Relaxed structures: Fm-3m Pt(100) on Pm-3m KMgF3(100)

2 cells of Pt(100) on 1 of KMgF3(100), with [010] along [010]; the film is strained by +0.4% and +0.4% in the plane and −0.5% along its normal. The learned potential PET-MAD placed the film on the substrate, for up to three pairs of terminations. DFT then relaxed up to 6 Å on each side of the interface, with the rest of the substrate held and the rest of the film rigid, and the same atoms of each slab alone.

The interface (F15K5Mg5Pt12), relaxed in r2SCAN+rVV10:
37
Lattice="3.95 0 0 0 3.95 0 0 0 43.2" pbc="T T F"
F 1.971 1.975 6.556
K 3.949 3.949 6.631
Mg 1.972 1.975 8.535
F 1.974 0 8.551
F 3.948 1.975 8.55
F 1.973 1.975 10.528
K 3.947 3.946 10.539
F 1.975 0 12.514
F 0 1.975 12.514
Mg 1.975 1.975 12.514
K 0 0 14.489
F 1.975 1.975 14.489
F 1.975 0 16.464
F 0 1.975 16.464
Mg 1.975 1.975 16.464
K 0 0 18.439
F 1.975 1.975 18.439
F 1.973 0.006 20.42
Mg 1.973 1.981 20.417
F 3.948 1.981 20.42
K 3.945 0.013 22.418
F 1.97 1.986 22.396
F 1.964 0.017 24.36
Mg 1.967 1.993 24.358
F 3.943 2.001 24.36
Pt 1.874 0.258 27.047
Pt 3.844 2.222 27.045
Pt 3.852 0.238 28.947
Pt 1.877 2.212 28.951
Pt 1.879 0.23 30.869
Pt 3.855 2.207 30.869
Pt 3.854 0.232 32.798
Pt 1.879 2.207 32.798
Pt 1.88 0.232 34.747
Pt 3.855 2.207 34.747
Pt 3.855 0.232 36.648
Pt 1.88 2.207 36.648

The strained slab of Fm-3m Pt(100) alone (Pt12), relaxed in r2SCAN+rVV10:
12
Lattice="3.95 0 0 0 3.95 0 0 0 23.04" pbc="T T F"
Pt 1.883 0.22 6.744
Pt 3.858 2.195 6.744
Pt 3.858 0.22 8.625
Pt 1.883 2.195 8.625
Pt 1.882 0.22 10.553
Pt 3.857 2.195 10.553
Pt 3.857 0.22 12.492
Pt 1.882 2.195 12.492
Pt 1.883 0.219 14.441
Pt 3.858 2.194 14.441
Pt 3.857 0.219 16.342
Pt 1.882 2.194 16.342

The interface (F15K5Mg5Pt12), relaxed in r2SCAN+rVV10:
37
Lattice="3.95 0 0 0 3.95 0 0 0 44.8" pbc="T T F"
F 3.947 1.976 7.148
F 1.966 3.95 7.148
Mg 1.971 1.976 7.258
K 3.947 3.949 9.142
F 1.974 1.975 9.197
F 1.971 0.001 11.17
Mg 1.976 1.976 11.178
F 3.948 1.975 11.169
K 0 0 13.158
F 1.975 1.975 13.158
F 1.975 0 15.133
F 0 1.975 15.133
Mg 1.975 1.975 15.133
K 0 0 17.108
F 1.975 1.975 17.108
F 1.975 0 19.083
F 0 1.975 19.083
Mg 1.975 1.975 19.083
K 0 0 21.059
F 1.975 1.975 21.074
F 1.975 0 23.049
F 0 1.975 23.049
Mg 1.975 1.975 23.07
K 0.002 0.001 24.946
F 1.973 1.974 25.056
Pt 2.03 0.033 27.997
Pt 0.054 2.008 27.997
Pt 0.054 0.033 29.882
Pt 2.03 2.008 29.877
Pt 2.03 0.033 31.803
Pt 0.055 2.008 31.803
Pt 0.055 0.033 33.739
Pt 2.03 2.008 33.739
Pt 2.031 0.032 35.688
Pt 0.056 2.007 35.688
Pt 0.055 0.033 37.588
Pt 2.03 2.008 37.588
